Relaxed structures: RuNiSi

The outermost plane of Ni on both faces of a (001) film of RuNiSi was replaced by Co, Pd or Ir. The film has 18 atoms in its cell. They relaxed, at the in-plane lattice that an earlier step gave it.

A (001) film of RuNiSi, about 10 Å thick (on the ordered crystal's own axes), relaxed in PBEsol:
18
Lattice="5.4604 0 0 0 3.7115 0 0 0 22.5737" pbc="T T F"
Ni 3.605 0.928 6.59
Si 1.312 0.928 6.881
Ru 5.32 2.784 7.437
Ru 2.554 2.784 8.146
Si 4.062 0.928 8.743
Ni 0.857 0.928 9.125
Ni 4.613 2.784 9.974
Si 1.404 2.784 10.35
Ru 2.882 0.928 10.888
Ru 0.151 0.928 11.686
Si 4.134 2.784 12.223
Ni 1.883 2.784 12.6
Ni 3.587 0.928 13.449
Si 1.332 0.928 13.831
Ru 5.284 2.784 14.428
Ru 2.589 2.784 15.137
Si 4.042 0.928 15.692
Ni 0.875 0.928 15.984

A (001) film of RuNiSi, about 10 Å thick (on the ordered crystal's own axes), with Co for the outermost Ni, spin-polarized, relaxed in PBEsol:
18
Lattice="5.4604 0 0 0 3.7115 0 0 0 22.3948" pbc="T T F"
Co 3.695 0.928 6.489
Si 1.338 0.928 6.789
Ru 5.281 2.784 7.344
Ru 2.542 2.784 8.019
Si 4.047 0.928 8.676
Ni 0.848 0.928 9.031
Ni 4.592 2.784 9.889
Si 1.398 2.784 10.247
Ru 2.867 0.928 10.812
Ru 0.137 0.928 11.583
Si 4.128 2.784 12.148
Ni 1.862 2.784 12.506
Ni 3.578 0.928 13.364
Si 1.317 0.928 13.719
Ru 5.272 2.784 14.376
Ru 2.55 2.784 15.05
Si 4.068 0.928 15.606
Co 0.965 0.928 15.906

A (001) film of RuNiSi, about 10 Å thick (on the ordered crystal's own axes), with Pd for the outermost Ni, relaxed in PBEsol:
18
Lattice="5.4604 0 0 0 3.7115 0 0 0 22.3948" pbc="T T F"
Pd 3.598 0.928 6.289
Si 1.275 0.928 6.772
Ru 5.372 2.784 7.362
Ru 2.557 2.784 8.108
Si 4.058 0.928 8.623
Ni 0.856 0.928 9.034
Ni 4.618 2.784 9.881
Si 1.391 2.784 10.279
Ru 2.884 0.928 10.786
Ru 0.154 0.928 11.609
Si 4.121 2.784 12.116
Ni 1.888 2.784 12.513
Ni 3.586 0.928 13.361
Si 1.327 0.928 13.772
Ru 5.288 2.784 14.287
Ru 2.642 2.784 15.033
Si 4.005 0.928 15.623
Pd 0.868 0.928 16.105

A (001) film of RuNiSi, about 10 Å thick (on the ordered crystal's own axes), with Ir for the outermost Ni, relaxed in PBEsol:
18
Lattice="5.4604 0 0 0 3.7115 0 0 0 22.3948" pbc="T T F"
Ir 3.641 0.928 6.403
Si 1.287 0.928 6.711
Ru 5.319 2.784 7.33
Ru 2.56 2.784 8.072
Si 4.057 0.928 8.686
Ni 0.874 0.928 9.008
Ni 4.609 2.784 9.889
Si 1.39 2.784 10.257
Ru 2.872 0.928 10.801
Ru 0.142 0.928 11.594
Si 4.12 2.784 12.138
Ni 1.879 2.784 12.506
Ni 3.604 0.928 13.387
Si 1.327 0.928 13.709
Ru 5.291 2.784 14.322
Ru 2.588 2.784 15.065
Si 4.017 0.928 15.684
Ir 0.911 0.928 15.992
